Relaxed crystal structures

CuTaN2 (R-3m), relaxed in r2SCAN:
{"group": "R-3m", "cell": {"a": 3.139, "c": 17.389}, "sites": [["Cu", "3a", 0, 0, 0], ["Ta", "3b", 0, 0, 0.5], ["N", "6c", 0, 0, 0.1061]]}

Mg3Be2Mo2N6 (P-3m1), relaxed in r2SCAN:
{"group": "P-3m1", "cell": {"a": 2.917, "c": 15.586}, "sites": [["Be", "2d", "2/3", "1/3", 0.0419], ["N", "2d", "1/3", "2/3", 0.0725], ["Mg", "2c", 0, 0, 0.1626], ["N", "2d", "2/3", "1/3", 0.2486], ["Mo", "2d", "1/3", "2/3", 0.3313], ["N", "2d", "2/3", "1/3", 0.414], ["Mg", "1b", 0, 0, 0.5]]}

MgMoN2 (R-3m), relaxed in r2SCAN:
{"group": "R-3m", "cell": {"a": 2.958, "c": 15.574}, "sites": [["Mg", "3a", 0, 0, 0], ["Mo", "3b", 0, 0, 0.5], ["N", "6c", 0, 0, 0.2485]]}

CaMg2Be2Mo2N6 (P-3m1), relaxed in r2SCAN:
{"group": "P-3m1", "cell": {"a": 2.957, "c": 16.017}, "sites": [["Be", "2d", "2/3", "1/3", 0.0403], ["N", "2d", "1/3", "2/3", 0.0702], ["Mg", "2c", 0, 0, 0.1575], ["N", "2d", "2/3", "1/3", 0.2409], ["Mo", "2d", "1/3", "2/3", 0.3213], ["N", "2d", "2/3", "1/3", 0.3996], ["Ca", "1b", 0, 0, 0.5]]}
